Relaxed structures from a DFT study of RuCp2 adsorbed on hydroxylated monoclinic HfO2(-111), with 2.3 terminal OH and 2.3 bridging OH per nm²

They can include metastable forms and reference structures, such as a clean host or a free molecule. Learned potentials proposed many of the starting structures, and made any amorphous part.

A slab (C10H22Hf36O78Ru), relaxed in r2SCAN+rVV10 with the first 45 atoms held:
147
Lattice="11.8704 0 0 -4.9449 11.0328 0 0 0 32" pbc="T T F"
H 5.751 0.775 5.004
H 0.148 4.439 5
H 6.411 8.122 5.001
O 6.536 0.742 5.556
O 0.933 4.409 5.553
O 7.196 8.091 5.554
H 7.313 2.317 5.789
H 1.708 5.995 5.787
H -3.897 9.674 5.787
O 7.827 3.063 6.194
O 2.221 6.74 6.193
O -3.384 10.418 6.194
O 10.59 0.437 6.717
O 4.985 4.115 6.717
O -0.62 7.793 6.717
O 4.18 0.523 6.891
O -1.425 4.201 6.891
O 4.84 7.878 6.891
O 1.743 1.992 7.309
Hf 9.5 2.307 7.263
O 8.008 5.67 7.308
Hf 3.895 5.984 7.263
O 2.403 9.348 7.307
Hf -1.71 9.662 7.263
Hf 6.26 0.164 7.485
O 8.253 0.694 7.528
Hf 3.756 2.563 7.468
Hf 0.655 3.841 7.484
O 2.648 4.372 7.528
Hf -1.849 6.241 7.467
Hf 6.92 7.519 7.484
O -2.957 8.05 7.527
Hf 4.416 9.918 7.467
Hf 0.508 0.409 7.787
Hf 6.774 4.087 7.787
Hf 1.168 7.764 7.787
O 5.817 2.115 8.188
O 0.213 5.793 8.187
O 6.478 9.47 8.187
O -0.555 2.245 8.378
O 5.71 5.923 8.378
O 0.104 9.6 8.378
O 8.502 3.201 8.729
O 2.897 6.879 8.728
O -2.708 10.556 8.728
O 3.699 2.763 9.434
O -1.908 6.444 9.433
O 4.358 10.119 9.435
O 6.612 0.148 9.791
O 1.008 3.824 9.787
O 7.273 7.503 9.787
O 0.206 0.297 9.938
O 6.471 3.976 9.937
O 0.865 7.659 9.94
Hf 5.492 1.976 10.295
Hf -0.114 5.655 10.293
Hf 6.152 9.332 10.295
Hf -0.268 2.275 10.542
Hf 5.997 5.953 10.546
O 4.224 0.413 10.617
O -1.381 4.09 10.615
O 4.886 7.769 10.622
Hf 0.389 9.637 10.57
O 9.624 1.681 10.675
O 4.02 5.361 10.674
Hf 2.904 7.176 10.75
O -1.584 9.034 10.683
Hf 8.511 3.494 10.752
Hf -2.694 10.847 10.755
Hf 8.36 0.119 10.987
Hf 2.757 3.8 10.981
Hf -2.85 7.47 10.984
O 1.772 1.788 11.355
O 8.035 5.468 11.355
O 2.425 9.152 11.359
O 7.234 1.95 11.511
O 1.63 5.636 11.496
O -3.972 9.305 11.507
O 4.56 3.007 11.845
O -1.056 6.681 11.842
O 5.215 10.363 11.844
O -0.28 2.535 12.569
O 5.983 6.2 12.578
O 0.374 9.912 12.608
O 8.805 3.521 12.922
O 3.2 7.198 12.919
O -2.397 10.868 12.94
O 2.421 3.678 13.064
O -3.186 7.327 13.079
O 3.093 11.016 13.084
Hf 1.467 1.678 13.498
Hf 7.737 5.355 13.514
Hf 2.126 9.037 13.508
O -0.006 5.065 13.741
O 6.261 8.742 13.738
O 5.607 1.393 13.806
Hf 7.598 1.923 13.811
Hf 4.5 3.226 13.803
Hf 1.985 5.604 13.799
Hf -1.111 6.884 13.804
Hf -3.61 9.273 13.797
Hf 5.161 10.56 13.805
O 0.249 0.086 14.015
Hf -1.256 3.466 14.031
O 6.519 3.77 14.017
Hf 5.007 7.144 14.033
O 0.903 7.445 14.003
Hf -0.609 10.843 14.116
O 9.681 1.565 14.404
O 4.057 5.248 14.416
O -1.545 8.891 14.398
O 3.26 1.705 14.494
O -2.341 5.338 14.577
O 3.93 9.016 14.569
O 0.419 2.713 15.094
O 6.681 6.387 15.1
O 1.127 10.046 15.103
H 0.943 3.47 15.477
H 7.197 7.143 15.492
H 1.656 10.781 15.501
O 1.707 4.995 15.731
O 7.965 8.665 15.732
O 7.391 1.325 15.755
H 8.236 1.274 16.212
H 2.521 4.932 16.239
H -3.105 8.581 16.257
H -1.012 9.86 16.676
H -3.544 10.838 16.886
C -1.292 10.883 16.896
C 2.314 0.355 17.065
C 4.569 0.913 17.229
H 5.646 0.875 17.182
C 2.41 1.715 17.476
C 3.792 2.059 17.574
H 1.576 2.373 17.66
H 4.191 3.019 17.866
Ru 3.357 0.435 18.971
H -1.168 8.782 20.039
C -1.368 9.796 20.349
H -3.605 9.886 20.367
C -2.659 10.381 20.523
H 0.684 10.653 20.62
C -0.386 10.787 20.656
C 2.468 0.704 20.934
C 3.874 0.955 21.017
H 1.684 1.413 21.148
H 4.335 1.887 21.303

A slab (C10H22Hf36O78Ru), relaxed in r2SCAN+rVV10 with the first 45 atoms held:
147
Lattice="11.8704 0 0 -4.9449 11.0328 0 0 0 32" pbc="T T F"
H 5.751 0.775 5.004
H 0.148 4.439 5
H 6.411 8.122 5.001
O 6.536 0.742 5.556
O 0.933 4.409 5.553
O 7.196 8.091 5.554
H 7.313 2.317 5.789
H 1.708 5.995 5.787
H -3.897 9.674 5.787
O 7.827 3.063 6.194
O 2.221 6.74 6.193
O -3.384 10.418 6.194
O 10.59 0.437 6.717
O 4.985 4.115 6.717
O -0.62 7.793 6.717
O 4.18 0.523 6.891
O -1.425 4.201 6.891
O 4.84 7.878 6.891
O 1.743 1.992 7.309
Hf 9.5 2.307 7.263
O 8.008 5.67 7.308
Hf 3.895 5.984 7.263
O 2.403 9.348 7.307
Hf -1.71 9.662 7.263
Hf 6.26 0.164 7.485
O 8.253 0.694 7.528
Hf 3.756 2.563 7.468
Hf 0.655 3.841 7.484
O 2.648 4.372 7.528
Hf -1.849 6.241 7.467
Hf 6.92 7.519 7.484
O -2.957 8.05 7.527
Hf 4.416 9.918 7.467
Hf 0.508 0.409 7.787
Hf 6.774 4.087 7.787
Hf 1.168 7.764 7.787
O 5.817 2.115 8.188
O 0.213 5.793 8.187
O 6.478 9.47 8.187
O -0.555 2.245 8.378
O 5.71 5.923 8.378
O 0.104 9.6 8.378
O 8.502 3.201 8.729
O 2.897 6.879 8.728
O -2.708 10.556 8.728
O 3.698 2.766 9.436
O -1.907 6.445 9.435
O 4.358 10.119 9.434
O 6.613 0.148 9.786
O 1.007 3.825 9.788
O 7.273 7.5 9.788
O 0.206 0.3 9.938
O 6.471 3.976 9.939
O 0.865 7.654 9.939
Hf 5.49 1.977 10.297
Hf -0.115 5.655 10.297
Hf 6.152 9.331 10.297
Hf -0.268 2.276 10.546
Hf 5.998 5.952 10.547
Hf 0.392 9.632 10.549
O 4.224 0.413 10.617
O -1.381 4.09 10.62
O 4.887 7.767 10.624
O 9.624 1.683 10.674
O 4.02 5.358 10.674
O -1.583 9.036 10.68
Hf 8.511 3.494 10.753
Hf 2.906 7.17 10.751
Hf -2.698 10.849 10.752
Hf 8.361 0.12 10.984
Hf 2.755 3.796 10.987
Hf -2.85 7.473 10.989
O 1.769 1.794 11.356
O 8.037 5.469 11.358
O 2.432 9.149 11.353
O 7.234 1.95 11.507
O 1.632 5.629 11.503
O -3.97 9.306 11.498
O 4.551 3.006 11.849
O -1.057 6.681 11.849
O 5.212 10.371 11.842
O -0.283 2.531 12.579
O 5.983 6.195 12.58
O 0.385 9.898 12.58
O 8.801 3.52 12.925
O 3.199 7.2 12.922
O -2.409 10.882 12.927
O 2.423 3.659 13.084
O -3.188 7.327 13.088
O 3.088 11.013 13.082
Hf 1.471 1.681 13.509
Hf 7.735 5.353 13.514
Hf 2.138 9.036 13.502
O -0.01 5.064 13.742
O 6.25 8.74 13.704
O 5.593 1.388 13.756
Hf 7.588 1.923 13.81
Hf 4.493 3.21 13.812
Hf 1.985 5.602 13.81
Hf -1.114 6.882 13.814
Hf -3.62 9.277 13.807
Hf 5.158 10.563 13.806
O 0.241 0.095 14.005
Hf -1.259 3.463 14.042
O 6.508 3.768 14.016
Hf 5.008 7.144 14.032
O 0.904 7.452 14
Hf -0.602 10.812 14.051
O 9.659 1.564 14.413
O 4.057 5.244 14.407
O -1.545 8.912 14.374
O 3.262 1.665 14.571
O -2.345 5.333 14.578
O 3.928 9.018 14.575
O 0.419 2.707 15.102
O 6.686 6.4 15.103
O 1.1 10.063 15.088
H 0.931 3.455 15.509
H 7.191 7.154 15.503
H 1.608 10.811 15.503
O 7.301 1.33 15.743
O 1.694 5.018 15.733
O 7.921 8.748 15.727
H 8.097 1.291 16.279
H 2.468 4.984 16.301
H 0.247 8.235 16.282
H -3.236 8.837 16.378
H 1.961 0.114 16.461
H -2.205 7.124 16.736
H 4.489 0.934 17.056
C -0.198 8.012 17.238
C 2.435 0.097 17.43
C -1.495 7.463 17.478
C 3.754 0.542 17.744
Ru -1.386 9.471 18.366
C 0.414 8.252 18.503
C -3.15 10.736 18.644
H 1.397 8.671 18.656
H -4.159 10.363 18.732
C -1.686 7.373 18.89
C 3.928 0.428 19.157
H -2.566 6.995 19.387
C -0.504 7.861 19.524
H 4.82 0.689 19.706
C -2.23 10.949 19.714
H -0.337 7.927 20.589
H -2.415 10.757 20.759

A slab (C10H22Hf36O78Ru), relaxed in r2SCAN+rVV10 with the first 45 atoms held:
147
Lattice="11.8704 0 0 -4.9449 11.0328 0 0 0 32" pbc="T T F"
H 5.751 0.775 5.004
H 0.148 4.439 5
H 6.411 8.122 5.001
O 6.536 0.742 5.556
O 0.933 4.409 5.553
O 7.196 8.091 5.554
H 7.313 2.317 5.789
H 1.708 5.995 5.787
H -3.897 9.674 5.787
O 7.827 3.063 6.194
O 2.221 6.74 6.193
O -3.384 10.418 6.194
O 10.59 0.437 6.717
O 4.985 4.115 6.717
O -0.62 7.793 6.717
O 4.18 0.523 6.891
O -1.425 4.201 6.891
O 4.84 7.878 6.891
O 1.743 1.992 7.309
Hf 9.5 2.307 7.263
O 8.008 5.67 7.308
Hf 3.895 5.984 7.263
O 2.403 9.348 7.307
Hf -1.71 9.662 7.263
Hf 6.26 0.164 7.485
O 8.253 0.694 7.528
Hf 3.756 2.563 7.468
Hf 0.655 3.841 7.484
O 2.648 4.372 7.528
Hf -1.849 6.241 7.467
Hf 6.92 7.519 7.484
O -2.957 8.05 7.527
Hf 4.416 9.918 7.467
Hf 0.508 0.409 7.787
Hf 6.774 4.087 7.787
Hf 1.168 7.764 7.787
O 5.817 2.115 8.188
O 0.213 5.793 8.187
O 6.478 9.47 8.187
O -0.555 2.245 8.378
O 5.71 5.923 8.378
O 0.104 9.6 8.378
O 8.502 3.201 8.729
O 2.897 6.879 8.728
O -2.708 10.556 8.728
O 3.7 2.764 9.434
O -1.907 6.444 9.433
O 4.361 10.128 9.441
O 6.618 0.147 9.793
O 1.008 3.824 9.783
O 7.271 7.508 9.789
O 0.205 0.298 9.941
O 6.471 3.976 9.939
O 0.865 7.655 9.938
Hf 5.495 1.975 10.297
Hf -0.115 5.653 10.294
Hf 6.144 9.339 10.31
Hf -0.267 2.276 10.546
Hf 5.998 5.956 10.542
Hf 0.394 9.633 10.545
O 4.225 0.413 10.615
O -1.381 4.09 10.615
O 4.883 7.769 10.618
O 9.629 1.68 10.685
O 4.021 5.359 10.674
O -1.587 9.037 10.675
Hf -2.698 10.85 10.75
Hf 8.512 3.495 10.752
Hf 2.905 7.171 10.751
Hf 8.371 0.113 11.007
Hf 2.756 3.796 10.981
Hf -2.851 7.474 10.982
O 1.772 1.794 11.353
O 8.035 5.474 11.35
O 2.431 9.147 11.36
O 7.241 1.949 11.508
O 1.627 5.624 11.5
O -3.975 9.307 11.512
O 4.551 3.009 11.843
O -1.055 6.685 11.845
O 5.209 10.351 11.883
O -0.272 2.545 12.575
O 5.991 6.22 12.572
O 0.376 9.887 12.574
O 8.801 3.539 12.919
O 3.19 7.183 12.91
O -2.402 10.883 12.918
O 2.428 3.659 13.081
O -3.181 7.336 13.081
O 3.08 11.008 13.108
Hf 1.472 1.682 13.506
Hf 7.736 5.361 13.508
Hf 2.125 9.029 13.507
O 5.589 1.393 13.725
O -0.011 5.073 13.74
Hf 7.589 1.933 13.802
Hf 4.493 3.21 13.806
Hf 1.982 5.602 13.798
Hf -1.112 6.89 13.808
O 6.259 8.748 13.788
Hf -3.617 9.284 13.792
Hf 5.143 10.568 13.878
O 0.251 0.099 14.004
Hf -1.262 3.47 14.033
O 6.502 3.777 13.995
Hf 5 7.137 14.031
O 0.9 7.448 14.012
Hf -0.597 10.825 14.033
O 9.659 1.587 14.382
O 4.056 5.244 14.412
O -1.544 8.925 14.402
O 3.261 1.664 14.579
O -2.343 5.346 14.577
O 3.904 8.974 14.557
O 0.428 2.726 15.094
O 6.679 6.381 15.103
O 1.079 10.074 15.102
H 0.943 3.485 15.484
H 7.205 7.124 15.497
H 1.59 10.838 15.484
O 7.28 1.363 15.72
O 1.701 5.01 15.732
O -3.864 8.67 15.729
H -3.051 8.634 16.24
H 6.097 9.664 16.209
H 8.047 1.282 16.297
H 2.503 4.957 16.259
C 5.542 10.426 16.749
H 0.123 1.049 16.877
C 11.05 0.635 17.193
H 3.571 9.453 17.216
C 4.254 10.273 17.369
C 10.108 1.256 18.064
C 8.968 0.394 18.182
H 10.232 2.21 18.553
H 8.081 0.588 18.765
H 7.531 8.052 18.802
Ru 5.785 10.372 18.906
C 7.086 8.737 19.507
H -3.264 10.374 19.65
C -4.22 9.972 19.949
H 5.145 7.743 20.014
C 5.817 8.578 20.142
C 6.727 10.58 20.855
C 5.593 9.717 20.974
H -0.063 0.489 21.363
H 4.723 9.894 21.587

A slab (C10H22Hf36O78Ru), relaxed in r2SCAN+rVV10 with the first 45 atoms held:
147
Lattice="11.8704 0 0 -4.9449 11.0328 0 0 0 32" pbc="T T F"
H 5.751 0.775 5.004
H 0.148 4.439 5
H 6.411 8.122 5.001
O 6.536 0.742 5.556
O 0.933 4.409 5.553
O 7.196 8.091 5.554
H 7.313 2.317 5.789
H 1.708 5.995 5.787
H -3.897 9.674 5.787
O 7.827 3.063 6.194
O 2.221 6.74 6.193
O -3.384 10.418 6.194
O 10.59 0.437 6.717
O 4.985 4.115 6.717
O -0.62 7.793 6.717
O 4.18 0.523 6.891
O -1.425 4.201 6.891
O 4.84 7.878 6.891
O 1.743 1.992 7.309
Hf 9.5 2.307 7.263
O 8.008 5.67 7.308
Hf 3.895 5.984 7.263
O 2.403 9.348 7.307
Hf -1.71 9.662 7.263
Hf 6.26 0.164 7.485
O 8.253 0.694 7.528
Hf 3.756 2.563 7.468
Hf 0.655 3.841 7.484
O 2.648 4.372 7.528
Hf -1.849 6.241 7.467
Hf 6.92 7.519 7.484
O -2.957 8.05 7.527
Hf 4.416 9.918 7.467
Hf 0.508 0.409 7.787
Hf 6.774 4.087 7.787
Hf 1.168 7.764 7.787
O 5.817 2.115 8.188
O 0.213 5.793 8.187
O 6.478 9.47 8.187
O -0.555 2.245 8.378
O 5.71 5.923 8.378
O 0.104 9.6 8.378
O 8.502 3.201 8.729
O 2.897 6.879 8.728
O -2.708 10.556 8.728
O 3.708 2.785 9.428
O -1.912 6.449 9.434
O 4.371 10.133 9.442
O 6.622 0.141 9.8
O 1.007 3.839 9.774
O 7.285 7.524 9.804
O 0.2 0.29 9.948
O 6.469 3.979 9.938
O 0.862 7.662 9.946
Hf 5.497 1.974 10.291
Hf -0.112 5.654 10.281
Hf 6.155 9.335 10.298
Hf -0.27 2.284 10.537
Hf 5.999 5.965 10.545
O 4.221 0.415 10.56
O -1.389 4.084 10.589
O 4.881 7.77 10.571
Hf 0.376 9.641 10.597
O 9.632 1.659 10.711
O 4.037 5.372 10.708
O -1.601 9.035 10.691
Hf -2.69 10.87 10.738
Hf 8.51 3.481 10.755
Hf 2.902 7.187 10.758
Hf 8.353 0.1 11.002
Hf 2.76 3.812 10.966
Hf -2.849 7.468 11.008
O 1.769 1.825 11.313
O 8.022 5.455 11.354
O 2.416 9.152 11.374
O 7.229 1.943 11.513
O 1.631 5.64 11.495
O -3.971 9.321 11.576
O 4.552 2.992 11.836
O -1.073 6.642 11.833
O 5.193 10.257 11.892
O -0.266 2.582 12.559
O 6.034 6.354 12.582
O 0.365 9.935 12.622
O -2.337 10.954 12.839
O 8.807 3.509 12.923
O 3.222 7.211 12.922
O 2.446 3.693 13.053
O -3.216 7.314 13.105
O 3.085 11.021 13.098
Hf 1.496 1.724 13.462
Hf 7.76 5.356 13.5
Hf 2.088 9.055 13.523
Hf -3.52 9.38 13.748
O 0.24 0.15 13.822
O 5.562 1.386 13.821
Hf 7.562 1.906 13.813
Hf 4.504 3.221 13.794
O 0.018 5.032 13.76
Hf 2.003 5.614 13.804
Hf -1.102 6.832 13.787
Hf 5.174 10.58 13.838
Hf -1.253 3.444 14.044
O 6.512 3.768 13.987
O 0.915 7.427 14.002
Hf 5.021 7.175 14.061
O -1.502 8.79 14.174
O 6.398 8.815 14.151
Hf -0.714 10.825 14.195
O 9.673 1.551 14.427
O 4.081 5.286 14.42
O 3.933 9.019 14.544
O 3.248 1.767 14.574
O -2.341 5.296 14.59
O 0.431 2.676 15.1
O 6.684 6.299 15.092
O 1.05 10.05 15.144
O -2.602 10.42 15.444
H 0.95 3.432 15.488
H 1.566 10.79 15.549
O 1.733 4.971 15.727
O 7.32 1.362 15.762
H 1.908 0.143 15.855
H 6.635 5.919 15.987
H 8.129 1.322 16.279
H 2.531 4.892 16.255
H 4.29 6.31 16.632
H 6.99 3.681 16.672
H 6.212 8.236 16.901
H 8.852 5.623 16.979
C 7.309 4.125 17.604
C 4.69 6.714 17.554
C 5.699 7.72 17.701
C 8.302 5.143 17.774
Ru 6.401 5.858 18.594
C 6.845 3.741 18.899
C 4.28 6.3 18.858
H 6.102 2.986 19.103
H 3.525 5.562 19.08
C 5.91 7.923 19.098
C 8.447 5.385 19.173
H 6.61 8.617 19.536
H 9.123 6.095 19.624
C 5.037 7.046 19.811
C 7.549 4.519 19.868
H 7.424 4.463 20.938
H 4.963 6.96 20.884
